Relaxed surfaces of KHf6N8 (P-3m1)

Miller indices refer to the conventional cell with roughly a = 6.5 Å, c = 11.6 Å. A slab's termination, or an adsorbate's site, needn't be the most stable one. Unless it was free, the lattice is the bulk crystal's, which may come from another functional.

A (0001) slab (12 Hf, 2 K and 16 N atoms), relaxed in r2SCAN+rVV10:
30
Lattice="6.4552 0 0 -3.2276 5.5903 0 0 0 27.3934" pbc="T T F"
K 0 3.727 7.989
N -1.591 2.809 10.031
N 1.591 2.809 10.031
N 0 5.564 10.031
N 0 0 10.076
Hf 3.228 1.863 10.836
Hf 0 1.852 10.926
Hf -1.624 4.665 10.926
Hf 1.624 4.665 10.926
N 1.62 0.935 12.444
N 4.836 0.935 12.444
N 3.228 3.72 12.444
N 0 3.727 12.466
Hf 0 0 13.697
Hf 3.228 0 13.697
Hf -1.614 2.795 13.697
Hf 1.614 2.795 13.697
N 0 1.87 14.949
N 3.228 1.863 14.927
N -1.608 4.655 14.949
N 1.608 4.655 14.949
Hf 1.604 0.926 16.467
Hf 4.852 0.926 16.467
Hf 3.228 3.739 16.467
Hf 0 3.727 16.558
N 0 0 17.318
N 3.228 0.027 17.363
N 1.637 2.782 17.363
N 4.818 2.782 17.363
K 3.228 1.863 19.405

A (02-23) slab (60 Hf, 10 K and 80 N atoms), relaxed in r2SCAN+rVV10:
150
Lattice="6.4552 0 0 -3.2276 29.1726 0 0 0 25.4124" pbc="T T F"
N 3.228 10.224 7.641
K 0 7.329 7.668
K 3.228 22.334 7.879
N -1.612 24.685 7.865
N 1.612 24.685 7.865
N 0 10.021 7.982
Hf 0 25.811 8.124
Hf 1.604 11.176 8.173
Hf 4.851 11.176 8.173
N 0 13.118 8.22
Hf 3.228 25.783 8.196
N -1.611 27.751 8.225
N 1.611 27.751 8.225
N 1.614 1.531 8.278
N 4.841 1.531 8.278
Hf 0 3.204 8.315
Hf 3.228 3.224 8.312
N 1.6 4.476 8.286
N 4.855 4.476 8.286
N 3.228 13.168 8.271
N 0 16.085 8.285
N 3.228 16.096 8.294
Hf -1.617 17.774 8.317
Hf 1.617 17.774 8.317
N 0 19.013 8.3
N 3.228 19.04 8.292
Hf 1.608 14.516 8.364
Hf 4.847 14.516 8.364
Hf 0 29.127 8.355
Hf 3.228 29.121 8.358
K 0 23.188 9.896
N 0 26.095 10.232
N 3.228 26.112 10.248
Hf 1.618 5.027 10.323
Hf 4.838 5.027 10.323
N 1.626 11.495 10.269
N 4.829 11.495 10.269
Hf 0 19.58 10.314
Hf 3.228 19.586 10.332
N 0 0.048 10.435
N 3.228 0.062 10.434
N 0 3.162 10.437
N 3.228 3.17 10.421
N -1.613 14.616 10.448
N 1.613 14.616 10.448
N -1.618 17.733 10.436
N 1.618 17.733 10.436
N 0 6.265 10.544
Hf 3.228 12.725 10.505
N -1.607 20.828 10.521
N 1.607 20.828 10.521
Hf -1.621 27.279 10.521
Hf 1.621 27.279 10.521
Hf 1.622 1.607 10.562
Hf 4.833 1.607 10.562
N 3.228 6.231 10.562
Hf 0 12.681 10.557
Hf 0 16.173 10.579
Hf 3.228 16.167 10.573
K 0 9.174 10.678
K 3.228 10.205 12.388
Hf 0 6.584 12.617
Hf 3.228 6.624 12.576
N 3.228 13.145 12.566
N 0 13.167 12.552
N 3.228 19.417 12.649
Hf -1.62 21.234 12.561
Hf 1.62 21.234 12.561
N -1.617 27.746 12.553
N 1.617 27.746 12.553
N 1.605 1.604 12.748
N 4.851 1.604 12.748
Hf 0 3.214 12.706
Hf 3.228 3.214 12.706
N 1.605 4.823 12.665
N 4.851 4.823 12.665
N 3.228 16.201 12.75
Hf -1.614 17.8 12.706
Hf 1.614 17.8 12.706
N 0 19.399 12.662
N 0 16.183 12.764
N 0 22.455 12.847
Hf 0 28.976 12.837
Hf 3.228 29.016 12.796
N 1.61 7.854 12.86
N 4.845 7.854 12.86
Hf 1.607 14.367 12.851
Hf 4.848 14.367 12.851
N 3.228 22.434 12.86
K 0 25.395 13.024
K 3.228 26.426 14.734
Hf 0 19.433 14.84
Hf 3.228 19.427 14.834
N 0 0.163 14.868
N 3.228 0.197 14.851
Hf 1.622 4.82 14.85
Hf 4.833 4.82 14.85
Hf 1.606 8.321 14.891
Hf 4.849 8.321 14.891
N -1.62 14.772 14.891
N 1.62 14.772 14.891
Hf 0 22.876 14.908
Hf 3.228 22.92 14.855
N 0 3.265 14.975
N 3.228 3.258 14.992
N 0 6.379 14.977
N 3.228 6.366 14.978
N -1.61 17.867 14.976
N 1.61 17.867 14.976
N -1.614 20.984 14.964
N 1.614 20.984 14.964
Hf 1.618 1.4 15.09
Hf 4.838 1.4 15.09
Hf 0 16.014 15.081
Hf 3.228 16.02 15.099
N -1.601 24.106 15.143
N 1.601 24.106 15.143
N 0 9.488 15.164
N 3.228 9.505 15.18
K 3.228 12.412 15.517
Hf -1.619 21.084 17.048
Hf 1.619 21.084 17.048
N 1.6 1.952 17.127
N 4.855 1.952 17.127
Hf 0 3.223 17.098
Hf 3.228 3.203 17.101
N 1.614 4.896 17.134
N 4.841 4.896 17.134
Hf 0 6.479 17.055
Hf 3.228 6.474 17.057
N 0 16.561 17.121
N 3.228 16.587 17.113
Hf -1.611 17.826 17.095
Hf 1.611 17.826 17.095
N 0 19.505 17.119
N 3.228 19.516 17.127
N 0 22.432 17.141
N 1.616 7.85 17.188
N 4.839 7.85 17.188
Hf 0 9.817 17.216
N 3.228 22.482 17.193
Hf -1.623 24.425 17.239
Hf 1.623 24.425 17.239
Hf 3.228 9.789 17.288
N 3.228 25.579 17.43
N 1.616 10.915 17.548
N 4.839 10.915 17.548
K 0 13.266 17.533
K 3.228 28.271 17.744
N 0 25.376 17.772

A (10-10) slab (24 Hf, 4 K and 32 N atoms), relaxed in r2SCAN+rVV10 with the first 24 atoms held:
60
Lattice="6.4552 0 0 0 11.9349 0 0 0 26.7521" pbc="T T F"
N 0 1.239 11.513
N 3.228 1.253 11.507
K 0 5.917 11.513
Hf 3.228 9.131 11.52
Hf 0 9.188 11.513
Hf 1.621 2.804 12.448
Hf 4.835 2.804 12.448
N 1.609 10.682 12.442
N 4.846 10.682 12.442
Hf 0 0 13.376
Hf 3.228 0 13.376
N 3.228 3.636 13.376
N 0 3.669 13.382
N 0 8.266 13.37
N 3.228 8.299 13.376
N 1.609 1.253 14.311
N 4.846 1.253 14.311
Hf 1.621 9.131 14.304
Hf 4.835 9.131 14.304
Hf 0 2.747 15.239
Hf 3.228 2.804 15.232
K 0 6.018 15.239
N 0 10.695 15.239
N 3.228 10.682 15.245
N 3.228 9.898 7.534
N 0 8.535 7.753
Hf 3.228 11.893 8.022
Hf 1.525 9.248 8.696
Hf 4.93 9.248 8.696
N 1.745 1.186 8.815
N 4.71 1.186 8.815
Hf 0 2.424 9.715
Hf 3.228 2.519 9.795
N 0 10.591 9.75
N 3.228 10.767 9.917
N 1.573 3.581 10.498
N 4.882 3.581 10.498
N 1.624 8.256 10.553
N 4.831 8.256 10.553
Hf 1.573 11.844 10.576
Hf 4.882 11.844 10.576
K 3.228 5.871 11.135
Hf 1.662 0.093 16.173
Hf 4.794 0.093 16.173
N 1.59 3.674 16.218
N 4.865 3.674 16.218
N 1.657 8.365 16.281
N 4.798 8.365 16.281
N 0 1.172 16.844
N 3.228 1.353 17.01
Hf 0 9.415 16.959
Hf 3.228 9.544 17.039
K 3.228 5.869 17.104
N 1.482 10.76 17.949
N 4.974 10.76 17.949
Hf 1.701 2.673 18.048
Hf 4.754 2.673 18.048
Hf 0 0.045 18.725
N 3.228 3.544 18.891
N 0 2.056 19.224

A (01-12) slab (36 Hf, 6 K and 48 N atoms), relaxed in r2SCAN+rVV10 with the first 35 atoms held:
90
Lattice="6.4552 0 0 0 16.3539 0 0 0 27.6386" pbc="T T F"
K 3.228 13.31 11.699
Hf 1.607 9.056 11.86
Hf 4.848 9.056 11.86
N 3.228 10.325 11.949
N 0 10.298 11.968
N 0 7.28 12.233
N 3.228 7.274 12.246
Hf 1.614 5.733 12.414
Hf 4.841 5.733 12.414
N 0 4.191 12.581
N 3.228 4.186 12.594
N 0 1.141 12.878
N 3.228 1.168 12.86
Hf 1.621 2.41 12.968
Hf 4.835 2.41 12.968
K 0 14.51 13.128
Hf 3.228 10.923 13.935
Hf 0 10.959 13.891
N 1.619 12.23 13.983
N 4.836 12.23 13.983
N 1.619 9.197 14.279
N 4.837 9.197 14.279
Hf 0 7.644 14.454
Hf 3.228 7.644 14.454
N 1.619 6.091 14.628
N 4.837 6.091 14.628
N 1.619 3.057 14.924
N 4.836 3.057 14.924
Hf 0 4.329 15.016
Hf 3.228 4.365 14.972
K 0 0.778 15.779
Hf 1.621 12.878 15.94
Hf 4.835 12.878 15.94
N 0 14.147 16.029
N 3.228 14.12 16.047
N 0 6.331 7.885
N 3.228 6.325 7.893
Hf 1.612 5.104 8.048
Hf 4.843 5.104 8.048
N 0 3.431 8.241
N 3.228 3.425 8.239
Hf 1.617 1.867 8.51
Hf 4.838 1.867 8.51
N 0 13.861 8.475
N 0 0.526 8.623
N 3.228 0.47 8.58
N 3.228 13.714 8.839
Hf 1.625 14.88 8.845
Hf 4.83 14.88 8.845
K 3.228 10.996 8.875
Hf 0 7.214 9.764
Hf 3.228 7.177 9.786
N 1.63 8.422 9.898
N 4.825 8.422 9.898
N 1.61 5.374 10.18
N 4.845 5.374 10.18
Hf 0 3.807 10.443
Hf 3.228 3.807 10.445
N 1.614 2.265 10.563
N 4.841 2.265 10.563
Hf 0 0.417 10.908
N 1.602 15.52 10.865
N 4.853 15.52 10.865
Hf 3.228 0.384 10.961
N 0 11.074 16.323
N 3.228 11.078 16.314
Hf 1.599 9.524 16.431
Hf 4.856 9.524 16.431
N 0 7.953 16.709
N 3.228 7.963 16.689
N 3.228 4.931 16.992
N 0 4.955 16.96
Hf 1.604 6.203 17.032
Hf 4.851 6.203 17.032
K 3.228 1.671 17.174
Hf 0 14.77 18.035
Hf 3.228 14.757 18.011
N 1.618 15.917 18.115
N 4.837 15.917 18.115
N 1.611 12.813 18.324
N 4.844 12.813 18.324
Hf 0 11.449 18.391
Hf 3.228 11.45 18.379
N 1.615 9.873 18.669
N 4.84 9.873 18.669
Hf 0 8.205 18.821
Hf 3.228 8.255 18.8
N 1.639 6.949 19.016
N 4.816 6.949 19.016
K 3.228 4.795 19.801

A (01-11) slab (36 Hf, 6 K and 48 N atoms), relaxed in r2SCAN+rVV10 with the first 35 atoms held:
90
Lattice="6.4552 0 0 -3.2276 13.1793 0 0 0 30.1776" pbc="T T F"
N 0 5.696 12.264
N 3.228 5.664 12.273
N -1.619 11.044 12.843
N 1.619 11.044 12.843
K 0 8.612 12.95
Hf 0 12.225 13.324
Hf 3.228 12.272 13.293
N 1.609 0.841 13.5
N 4.846 0.841 13.5
Hf 0 2.371 13.815
Hf 3.228 2.371 13.815
N 1.609 3.902 14.13
N 4.846 3.902 14.13
Hf 0 5.65 14.337
Hf 3.228 5.697 14.306
K 3.228 9.31 14.68
N -1.609 6.878 14.787
N 1.609 6.878 14.787
N 3.228 12.226 15.366
N 0 12.258 15.357
Hf 1.621 0.226 15.844
Hf 4.835 0.226 15.844
N 0 2.039 16.028
N 3.228 2.03 16.039
Hf 1.614 3.557 16.346
Hf 4.841 3.557 16.346
N 0 5.084 16.654
N 3.228 5.075 16.664
Hf -1.607 6.888 16.848
Hf 1.607 6.888 16.848
N 0 8.035 17.335
N 3.228 8.067 17.326
N 1.619 0.236 17.905
N 4.836 0.236 17.905
K 3.228 10.983 18.012
N -1.617 8.779 7.783
N 1.617 8.779 7.783
K 3.228 6.546 7.952
Hf 0 9.854 8.189
Hf 3.228 9.854 8.227
N -1.611 11.768 8.563
N 1.611 11.768 8.563
Hf 0 13.101 8.917
Hf 3.228 13.108 8.922
N 1.61 1.506 9.114
N 4.845 1.506 9.114
Hf 0 3.125 9.472
Hf 3.228 3.112 9.493
K 0 6.963 9.568
N 1.612 4.411 9.658
N 4.843 4.411 9.658
N 0 9.79 10.303
N 3.228 9.817 10.299
Hf -1.62 10.929 10.77
Hf 1.62 10.929 10.77
N 0 12.831 10.986
N 3.228 12.827 10.987
Hf 1.622 1.165 11.353
Hf 4.833 1.165 11.353
N 0 2.744 11.573
N 3.228 2.75 11.578
Hf 1.62 4.528 11.786
Hf 4.835 4.528 11.786
Hf 3.228 1.421 18.338
Hf 0 1.393 18.379
N 1.614 3.196 18.574
N 4.841 3.196 18.574
Hf 0 4.77 18.804
Hf 3.228 4.776 18.81
N 1.616 6.267 19.176
N 4.839 6.267 19.176
Hf 3.228 8.136 19.44
Hf 0 8.216 19.398
N -1.633 9.302 19.917
N 1.633 9.302 19.917
N 3.228 1.545 20.432
N 0 1.553 20.44
K 0 11.923 20.488
Hf 1.614 2.774 20.681
Hf 4.841 2.774 20.681
N 0 4.407 21.025
N 3.228 4.402 21.01
Hf 1.606 5.975 21.246
Hf 4.849 5.975 21.246
N 0 7.3 21.613
N 3.228 7.273 21.58
Hf -1.613 9.174 22.045
Hf 1.613 9.174 22.045
N 0 10.175 22.512
N 3.228 10.022 22.724

A (10-10) slab (24 Hf, 4 K and 32 N atoms), relaxed in r2SCAN+rVV10 with the first 24 atoms held:
60
Lattice="6.4552 0 0 0 11.9349 0 0 0 26.7407" pbc="T T F"
N 1.609 1.253 11.51
N 4.846 1.253 11.51
Hf 1.621 9.131 11.503
Hf 4.835 9.131 11.503
Hf 0 2.747 12.439
Hf 3.228 2.804 12.431
K 0 6.018 12.439
N 0 10.695 12.439
N 3.228 10.682 12.444
Hf 1.614 0 13.37
Hf 4.841 0 13.37
N 1.609 3.669 13.368
N 4.846 3.669 13.368
N 1.619 8.266 13.373
N 4.836 8.266 13.373
N 3.228 1.239 14.302
N 0 1.253 14.297
K 3.228 5.917 14.302
Hf 0 9.131 14.31
Hf 3.228 9.188 14.302
Hf 1.607 2.804 15.238
Hf 4.848 2.804 15.238
N 1.619 10.682 15.231
N 4.837 10.682 15.231
N 1.606 9.881 7.522
N 4.84 8.41 7.838
Hf 1.602 11.895 8.021
Hf 6.373 9.245 8.701
Hf 3.322 9.299 8.684
N 0.128 1.173 8.804
N 3.084 1.164 8.793
K 4.584 6.066 9.476
Hf 4.844 2.382 9.705
N 4.847 10.587 9.735
Hf 1.608 2.538 9.788
N 1.608 10.758 9.91
N 3.284 3.537 10.463
N 6.391 3.549 10.482
N 0.002 8.244 10.544
N 3.216 8.291 10.501
Hf 3.263 11.848 10.581
Hf 6.405 11.833 10.568
Hf 0.036 0.087 16.16
Hf 3.178 0.102 16.173
N 6.443 3.644 16.239
N 3.229 3.69 16.197
N 0.056 8.398 16.278
N 3.164 8.386 16.259
N 4.836 1.177 16.831
N 1.619 1.348 17.005
Hf 4.836 9.397 16.953
Hf 1.616 9.552 17.035
K 1.356 5.869 17.265
N 3.355 10.762 17.936
N 6.311 10.771 17.948
Hf 3.146 2.69 18.039
Hf 0.094 2.636 18.056
Hf 4.83 0.04 18.72
N 1.612 3.525 18.903
N 4.833 2.054 19.218

A (02-21) slab (48 Hf, 8 K and 64 N atoms), relaxed in r2SCAN+rVV10 with the first 46 atoms held:
120
Lattice="6.4552 0 0 -3.2276 24.5158 0 0 0 26.4461" pbc="T T F"
N 0 9.322 11.333
N 3.228 9.355 11.331
N -1.619 21.582 11.341
N 1.619 21.582 11.341
Hf 1.621 3.793 11.68
Hf 4.835 3.793 11.68
Hf 0 15.995 11.689
Hf 3.228 16.048 11.669
Hf 1.621 10.377 12.044
Hf 4.835 10.377 12.044
Hf 3.228 22.691 12.035
Hf 0 22.638 12.056
N 0 4.848 12.392
N 3.228 4.815 12.394
N -1.609 17.104 12.384
N 1.609 17.104 12.384
N 0 12.113 12.599
N 3.228 12.102 12.607
N -1.619 24.358 12.599
N 1.619 24.358 12.599
K 3.228 19.506 12.781
Hf 0 1.275 13.223
Hf 3.228 1.275 13.223
Hf -1.614 13.533 13.223
Hf 1.614 13.533 13.223
K 0 7.559 13.665
N 1.609 2.707 13.847
N 4.846 2.707 13.847
N 0 14.963 13.839
N 3.228 14.952 13.848
N 1.619 9.961 14.062
N 4.836 9.961 14.062
N 3.228 22.217 14.054
N 0 22.25 14.052
Hf 0 4.374 14.411
Hf 3.228 4.428 14.39
Hf -1.607 16.688 14.402
Hf 1.607 16.688 14.402
Hf 0 11.017 14.777
Hf 3.228 11.07 14.757
Hf -1.607 23.272 14.766
Hf 1.607 23.272 14.766
N 1.609 5.484 15.105
N 4.846 5.484 15.105
N 0 17.71 15.115
N 3.228 17.744 15.114
Hf 0 0.038 8.041
Hf 1.608 12.259 8.045
N 3.226 22.479 8.022
N 1.605 10.123 8.052
N 1.481 1.408 8.505
N 4.976 1.409 8.506
N 0.141 13.615 8.503
N 3.08 13.609 8.494
N -0.002 21.162 8.629
N 4.842 8.789 8.687
K -0.06 6.416 8.813
Hf 3.227 2.843 9.101
Hf -1.613 15.071 9.1
Hf 1.615 15.19 9.143
Hf 0.002 2.926 9.171
Hf -0.101 9.893 9.328
Hf 3.329 9.908 9.3
Hf -1.531 22.16 9.308
Hf 1.528 22.156 9.308
N 1.65 4.133 9.578
N 4.807 4.137 9.582
N -0.047 16.301 9.619
N 3.277 16.293 9.607
N 4.842 11.399 9.989
N 0 23.679 10.005
N 1.609 11.605 10.128
N 3.228 23.892 10.128
K -0.043 19.094 10.435
Hf 1.668 0.581 10.527
Hf 4.787 0.581 10.527
Hf -0.049 12.823 10.519
Hf 3.267 12.834 10.526
K 3.523 6.76 10.582
N 0.001 2.133 11.128
N 3.228 2.116 11.109
N -1.612 14.339 11.127
N 1.616 14.365 11.126
N 0 0.446 15.319
N 3.229 0.408 15.328
N -1.613 12.702 15.321
N 1.617 12.728 15.32
K 0.895 20.141 15.535
Hf 1.575 1.968 15.915
Hf 4.881 1.968 15.915
K 3.154 7.991 15.867
Hf 0.041 14.236 15.922
Hf 3.179 14.246 15.929
N 3.228 3.169 16.308
N -1.619 15.465 16.318
N 0 3.374 16.442
N 1.614 15.674 16.462
N 0.05 10.778 16.836
N 3.181 10.756 16.825
N 1.678 22.944 16.863
N -1.674 22.967 16.871
Hf 1.514 4.898 17.146
Hf 4.941 4.904 17.145
Hf 0.102 17.179 17.148
Hf 3.132 17.179 17.121
Hf 4.843 11.875 17.302
Hf 1.614 11.994 17.345
Hf 0.003 24.102 17.295
Hf 3.229 24.286 17.338
N 1.625 18.297 17.742
K 3.316 20.73 17.717
N 4.705 1.147 17.94
N 1.751 1.151 17.941
N 0.002 5.853 17.884
N 3.372 13.45 17.942
N -0.146 13.457 17.95
Hf 3.229 2.516 18.406
N 3.228 4.594 18.413
Hf -1.616 14.808 18.401
N -1.618 16.942 18.4

A (12-31) slab (60 Hf, 10 K and 80 N atoms), relaxed in r2SCAN+rVV10 with the first 60 atoms held:
150
Lattice="13.5688 0 0 -5.8914 15.2559 0 0 0 25.7351" pbc="T T F"
N 11.877 4.268 10.901
N 2.145 11.888 10.908
K 0.938 14.551 10.952
Hf 11.867 2.216 11.097
Hf 2.19 9.823 11.093
N 2.739 7.504 11.178
N 6.576 15.125 11.184
Hf 3.071 5.283 11.307
Hf 6.91 12.911 11.307
N 3.403 3.061 11.437
N 7.244 10.696 11.431
Hf 3.952 0.743 11.522
Hf 7.843 8.35 11.518
N 7.834 6.298 11.713
K -0.687 11.271 11.663
N -1.894 13.933 11.707
N -0.127 6.892 11.941
N 3.685 14.538 11.951
Hf -0.16 4.869 12.141
N 0.445 2.507 12.217
N 4.27 10.138 12.215
Hf 3.676 12.487 12.15
Hf 0.768 0.296 12.348
Hf 4.606 7.924 12.348
Hf 5.537 3.362 12.545
N 4.943 5.711 12.48
N -4.801 13.342 12.478
Hf -4.196 10.98 12.554
N 5.528 1.311 12.744
N 9.34 8.956 12.754
N 11.107 1.915 12.988
K 9.9 4.578 13.032
N 1.379 9.551 12.982
Hf 1.369 7.499 13.177
Hf 5.261 15.106 13.173
N 1.969 5.153 13.265
N 5.81 12.787 13.258
Hf 2.303 2.938 13.388
Hf 6.142 10.566 13.388
N 2.637 0.723 13.511
N 6.474 8.344 13.517
Hf 7.023 6.026 13.603
Hf -2.654 13.633 13.599
K 8.275 1.298 13.744
N 7.068 3.96 13.788
N -2.664 11.581 13.794
N -0.922 4.565 14.032
N 2.944 12.175 14.022
Hf -0.931 2.514 14.231
Hf 2.911 10.152 14.222
N 13.233 0.165 14.296
N 3.516 7.79 14.298
Hf 3.839 5.579 14.428
Hf 7.677 13.207 14.428
Hf 4.766 1.007 14.634
N 4.161 3.369 14.559
Hf 8.608 8.645 14.626
N 8.014 10.994 14.561
N 8.599 6.594 14.825
N -1.158 14.239 14.835
N 11.345 3.642 7.646
N 1.713 11.277 7.581
Hf 1.63 9.418 8.044
Hf 11.52 1.727 8.051
N 2.199 7.135 8.124
N 6.035 14.726 8.146
Hf 2.406 5.035 8.342
Hf 6.185 12.615 8.329
N 2.707 2.892 8.41
N 6.525 10.451 8.43
Hf 3.042 0.777 8.536
N -3.875 14.321 8.54
N 6.981 6.2 8.559
Hf 6.954 8.163 8.55
N -0.911 6.506 8.831
K 8.87 3.955 8.858
Hf -1.027 4.536 8.949
N 2.826 14.168 8.918
Hf 2.802 12.199 8.966
N -0.334 2.066 9.204
N 3.459 9.699 9.216
Hf 3.782 7.588 9.318
Hf -5.78 15.087 9.266
N 4.088 5.35 9.408
N 7.807 12.822 9.426
N 4.7 1.05 9.572
Hf 4.603 3.136 9.639
N 8.558 8.683 9.604
Hf 8.412 10.751 9.61
N 10.442 1.616 9.715
N 0.677 9.248 9.786
Hf 0.553 7.154 9.939
Hf 4.356 14.79 9.932
N 1.261 4.888 10.072
Hf 5.252 10.25 10.128
N 5.033 12.462 10.06
Hf 1.402 2.653 10.217
Hf 6.332 5.745 10.378
N 5.774 8.078 10.426
N 1.968 0.63 10.535
Hf -3.57 13.428 10.473
N 6.272 3.681 10.623
N -3.473 11.367 10.63
K -2.668 7.493 10.658
N 0.682 7.193 15.124
K -0.713 9.58 15.121
N 4.479 14.807 15.104
N 1.141 2.755 15.272
N 4.973 10.398 15.295
Hf 0.575 5.139 15.372
Hf 4.451 12.741 15.375
Hf 1.654 0.59 15.609
Hf 5.501 8.225 15.622
N 5.681 5.979 15.652
N -4.043 13.603 15.673
Hf 6.453 3.708 15.804
Hf -3.333 11.36 15.793
N 6.317 1.58 15.929
K 1.575 14.176 15.883
N -3.464 9.281 15.952
Hf 12.05 0.123 16.13
Hf 2.364 7.721 16.141
N 11.954 2.172 16.167
N 2.19 9.774 16.162
N 2.858 5.474 16.327
N 6.645 13.105 16.322
Hf 3.138 3.244 16.425
Hf 6.983 10.871 16.424
N 3.52 1.095 16.542
N 7.33 8.737 16.536
Hf 7.922 6.347 16.755
Hf -1.828 13.931 16.752
N 7.904 4.368 16.905
N -1.786 11.937 16.874
K 10.789 4.834 17.036
Hf 0.067 2.643 17.175
N -0.003 4.6 17.204
Hf 3.855 10.311 17.167
N 3.637 12.264 17.153
N 0.348 0.311 17.315
N 4.204 7.932 17.326
Hf 4.541 5.798 17.389
Hf 8.33 13.448 17.394
Hf 5.318 1.381 17.63
N 4.789 3.665 17.577
N 8.585 11.337 17.614
Hf 9.146 9.053 17.664
N 9.203 7.151 18.046
N -0.428 14.695 17.969
K 0.626 12.009 18.199

A (01-13) slab (48 Hf, 8 K and 64 N atoms), relaxed in r2SCAN+rVV10 with the first 64 atoms held:
120
Lattice="6.4552 0 0 -3.2276 20.5842 0 0 0 30.9297" pbc="T T F"
Hf 1.614 2.277 12.06
Hf 4.841 2.277 12.06
N 1.609 8.957 12.311
N 4.846 8.957 12.311
N 0 0.797 12.544
N 3.228 0.8 12.53
Hf 0 7.666 12.523
Hf 3.228 7.692 12.473
K 3.228 14.117 13.1
N 1.609 6.042 13.202
N 4.846 6.042 13.202
Hf -1.621 19.715 13.262
Hf 1.621 19.715 13.262
N 0 18.452 13.426
N 3.228 18.476 13.402
Hf 0 4.555 13.681
Hf 3.228 4.555 13.681
N 3.228 11.241 13.937
N 0 11.218 13.96
Hf 1.607 9.979 14.1
Hf 4.848 9.979 14.1
N 1.609 3.067 14.16
N 4.846 3.067 14.16
K 0 15.577 14.263
Hf 0 1.444 14.839
N 0 8.313 14.818
N 3.228 8.31 14.832
Hf 3.228 1.417 14.889
N 1.609 0.152 15.051
N 4.846 0.152 15.051
Hf 1.614 6.832 15.302
Hf 4.841 6.832 15.302
N -1.619 13.512 15.552
N 1.619 13.512 15.552
Hf 0 12.247 15.714
N 0 5.354 15.771
N 3.228 5.351 15.785
Hf 3.228 12.221 15.765
K 0 18.672 16.341
N -1.619 10.597 16.444
N 1.619 10.597 16.444
Hf 1.621 3.685 16.503
Hf 4.835 3.685 16.503
N 3.228 2.446 16.644
N 0 2.423 16.667
Hf 0 9.109 16.922
Hf 3.228 9.109 16.922
N 0 15.796 17.178
N 3.228 15.773 17.201
Hf -1.621 14.534 17.342
Hf 1.621 14.534 17.342
N 1.619 7.622 17.401
N 4.837 7.622 17.401
K 3.228 20.131 17.504
Hf 0 5.972 18.131
Hf 3.228 5.998 18.08
N 0 12.865 18.073
N 3.228 12.868 18.06
N 1.619 4.707 18.293
N 4.836 4.707 18.293
Hf -1.614 11.387 18.543
Hf 1.614 11.387 18.543
N -1.609 18.067 18.794
N 1.609 18.067 18.794
K 0 6.296 7.962
N 1.589 4.313 9.055
N 4.866 4.313 9.055
Hf 0 3.07 9.518
Hf 3.228 3.115 9.494
N 1.613 1.499 9.97
N 4.842 1.499 9.97
Hf 0 -0.002 10.58
Hf 3.228 0.005 10.57
N 0 6.657 10.686
N 3.228 6.676 10.696
Hf 1.627 5.423 10.875
Hf 4.828 5.423 10.875
N -1.609 19.268 10.906
N 1.609 19.268 10.906
K 3.228 10.826 11.058
N 0 3.765 11.536
N 3.228 3.774 11.518
Hf 0 17.406 11.607
Hf 3.228 17.395 11.653
N -1.609 16.252 11.776
N 1.609 16.252 11.776
Hf 3.228 16.866 18.932
N 0 9.913 19.039
N 3.228 9.921 19.015
Hf 0 16.853 18.987
K 0 2.361 19.708
Hf 1.604 8.252 19.727
Hf 4.851 8.252 19.727
N -1.615 15.128 19.685
N 1.615 15.128 19.685
N 0 7.021 19.878
N 3.228 7.027 19.886
Hf 0 13.638 20.106
Hf 3.228 13.641 20.101
N 3.228 20.271 20.394
Hf -1.629 19.118 20.632
Hf 1.629 19.118 20.632
N -1.608 12.159 20.68
N 1.608 12.159 20.68
N 0 20.186 20.806
N 0 17.209 21.256
N 3.228 17.281 21.297
Hf 0 10.454 21.441
Hf 3.228 10.512 21.387
N 1.64 9.232 21.551
N 4.816 9.232 21.551
Hf -1.617 15.918 21.626
Hf 1.617 15.918 21.626
N 0 14.443 22.205
N 3.228 14.448 22.204
K 3.228 7.183 22.653
Hf -1.611 12.847 22.711
Hf 1.611 12.847 22.711
N 0 11.664 23.124
N 3.228 11.672 23.108
